Relaxed structures: Pca21 ZrO2(100) on Pnna GeAsSe(001)

2 cells of ZrO2(100) on 1 of GeAsSe(001), with [010] along [100]; the film is strained by +0.5% and +0.2% in the plane and −0.1% along its normal. The learned potential PET-MAD placed the film on the substrate, for up to three pairs of terminations. DFT then relaxed up to 6 Å on each side of the interface, with the rest of the substrate held and the rest of the film rigid, and the same atoms of each slab alone.

The interface (16 As, 16 Ge, 56 O, 16 Se and 28 Zr atoms), relaxed in r2SCAN+rVV10:
132
Lattice="5.0911 0 0 0 10.1889 0 0 0 56" pbc="T T F"
Se 4.739 1.583 7.572
Se 2.9 8.609 7.569
As 2.148 4.232 7.847
As 0.402 5.965 7.846
Ge 3.823 0 9.054
Ge 1.03 2.556 9.246
Ge 1.521 7.64 9.247
Ge 3.821 5.096 9.45
As 2.145 0.879 10.646
As 0.406 9.315 10.651
Se 4.718 3.491 10.925
Se 2.925 6.698 10.925
Se 2.181 3.502 13.548
Se 0.365 6.687 13.548
As 4.691 0.873 13.783
As 2.945 9.316 13.783
Ge 1.273 5.094 15.034
Ge 3.595 2.547 15.21
Ge 4.041 7.642 15.21
Ge 1.273 0 15.385
As 4.691 4.222 16.636
As 2.945 5.967 16.636
Se 2.181 1.592 16.871
Se 0.365 8.597 16.871
Se 4.726 1.592 19.47
Se 2.91 8.597 19.47
As 2.146 4.222 19.705
As 0.4 5.967 19.705
Ge 3.818 0 20.956
Ge 1.05 2.547 21.131
Ge 1.496 7.642 21.131
Ge 3.818 5.094 21.307
As 2.146 0.873 22.558
As 0.4 9.316 22.558
Se 4.726 3.502 22.793
Se 2.91 6.687 22.793
Se 2.182 3.52 25.405
Se 0.353 6.706 25.432
As 4.679 0.88 25.576
As 2.939 9.308 25.604
Ge 1.272 5.103 26.898
Ge 3.627 2.547 27.034
Ge 4.007 7.66 27.077
Ge 1.261 0.026 27.17
As 4.691 4.219 28.468
As 2.939 5.962 28.479
Se 2.187 1.594 28.649
Se 0.358 8.653 28.677
O 5.01 1.426 30.547
O 0.023 6.422 30.569
O 2.611 8.789 30.745
O 2.523 3.767 30.774
Zr 3.85 0.081 31.438
Zr 3.854 5.175 31.492
Zr 1.203 2.559 31.669
Zr 1.246 7.658 31.665
O 2.307 0.977 32.316
O 2.341 6.1 32.375
O 4.954 3.884 32.619
O 4.985 8.993 32.569
O 4.961 1.324 33.131
O 4.978 6.423 33.139
O 2.263 3.443 33.485
O 2.279 8.553 33.476
Zr 1.193 0.058 34.074
Zr 1.198 5.149 34.092
Zr 3.867 2.58 34.369
Zr 3.865 7.671 34.364
O 2.85 0.823 34.957
O 2.856 5.917 34.969
O 0.148 3.867 35.384
O 0.145 8.961 35.367
O 0.162 1.313 35.699
O 0.166 6.407 35.702
O 2.874 3.32 36.164
O 2.874 8.414 36.164
Zr 3.883 0.056 36.706
Zr 3.883 5.151 36.706
Zr 1.167 2.603 37.029
Zr 1.167 7.697 37.029
O 2.172 0.768 37.571
O 2.172 5.862 37.571
O 4.879 3.866 38.09
O 4.879 8.961 38.09
O 4.878 1.319 38.279
O 4.878 6.413 38.279
O 2.171 3.315 38.8
O 2.171 8.409 38.8
Zr 1.168 0.057 39.34
Zr 1.168 5.151 39.34
Zr 3.882 2.604 39.664
Zr 3.882 7.699 39.664
O 2.876 0.772 40.207
O 2.876 5.867 40.207
O 0.168 3.869 40.724
O 0.168 8.963 40.724
O 0.171 1.322 40.914
O 0.171 6.417 40.914
O 2.874 3.32 41.432
O 2.874 8.414 41.432
Zr 3.883 0.056 41.975
Zr 3.883 5.151 41.975
Zr 1.167 2.603 42.298
Zr 1.167 7.697 42.298
O 2.172 0.768 42.839
O 2.172 5.862 42.839
O 4.889 3.856 43.298
O 4.889 8.951 43.298
O 4.896 1.311 43.627
O 4.896 6.406 43.627
O 2.203 3.372 44.037
O 2.203 8.467 44.037
Zr 1.18 0.026 44.637
Zr 1.18 5.121 44.637
Zr 3.851 2.595 44.919
Zr 3.851 7.689 44.919
O 2.755 0.921 45.544
O 2.755 6.015 45.544
O 0.089 3.849 45.862
O 0.089 8.944 45.862
O 0.075 1.312 46.407
O 0.075 6.407 46.407
O 2.731 3.544 46.658
O 2.731 8.639 46.658
Zr 3.829 5.093 47.359
Zr 3.829 10.187 47.359
Zr 1.206 2.605 47.506
Zr 1.206 7.7 47.506
O 2.504 1.192 48.278
O 2.504 6.286 48.278
O 0.006 3.88 48.455
O 0.006 8.975 48.455

The strained slab of Pca21 ZrO2(100) alone (56 O and 28 Zr atoms), relaxed in r2SCAN+rVV10:
84
Lattice="5.0911 0 0 0 10.1889 0 0 0 32" pbc="T T F"
O 5.039 6.434 7.05
O 5.038 1.339 7.05
O 2.544 3.735 7.239
O 2.544 8.829 7.239
Zr 3.839 0.063 7.989
Zr 3.84 5.157 7.989
Zr 1.213 2.543 8.142
Zr 1.213 7.637 8.142
O 2.317 0.998 8.845
O 2.317 6.093 8.845
O 4.974 3.869 9.088
O 4.974 8.963 9.088
O 4.962 1.307 9.639
O 4.962 6.402 9.639
O 2.283 3.46 9.966
O 2.283 8.554 9.966
Zr 1.192 0.044 10.584
Zr 1.192 5.138 10.584
Zr 3.86 2.567 10.864
Zr 3.86 7.662 10.864
O 2.843 0.819 11.465
O 2.844 5.913 11.465
O 0.141 3.855 11.872
O 0.141 8.95 11.872
O 0.157 1.302 12.202
O 0.157 6.396 12.202
O 2.867 3.311 12.663
O 2.867 8.405 12.663
Zr 3.876 0.047 13.206
Zr 3.876 5.142 13.206
Zr 1.161 2.594 13.529
Zr 1.161 7.688 13.529
O 2.165 0.759 14.07
O 2.165 5.853 14.07
O 4.872 3.857 14.59
O 4.872 8.952 14.59
O 4.871 1.31 14.779
O 4.871 6.404 14.779
O 2.164 3.306 15.3
O 2.164 8.4 15.3
Zr 1.161 0.048 15.84
Zr 1.161 5.142 15.84
Zr 3.876 2.595 16.163
Zr 3.876 7.69 16.163
O 2.869 0.763 16.706
O 2.869 5.858 16.706
O 0.161 3.86 17.223
O 0.161 8.954 17.223
O 0.164 1.313 17.413
O 0.164 6.408 17.413
O 2.867 3.311 17.932
O 2.867 8.405 17.932
Zr 3.876 0.047 18.474
Zr 3.876 5.142 18.474
Zr 1.161 2.594 18.797
Zr 1.161 7.688 18.797
O 2.165 0.759 19.339
O 2.165 5.853 19.339
O 4.882 3.847 19.797
O 4.882 8.941 19.797
O 4.889 1.302 20.127
O 4.889 6.397 20.127
O 2.196 3.363 20.537
O 2.196 8.458 20.537
Zr 1.173 0.017 21.136
Zr 1.173 5.112 21.136
Zr 3.844 2.586 21.418
Zr 3.844 7.68 21.418
O 2.748 0.912 22.044
O 2.748 6.006 22.044
O 0.082 3.841 22.362
O 0.082 8.935 22.362
O 0.068 1.303 22.907
O 0.068 6.398 22.907
O 2.724 3.535 23.158
O 2.724 8.63 23.158
Zr 3.822 5.083 23.859
Zr 3.822 10.178 23.859
Zr 1.199 2.596 24.006
Zr 1.199 7.691 24.006
O 2.497 1.183 24.777
O 2.497 6.277 24.777
O 5.09 3.871 24.954
O 5.09 8.966 24.954
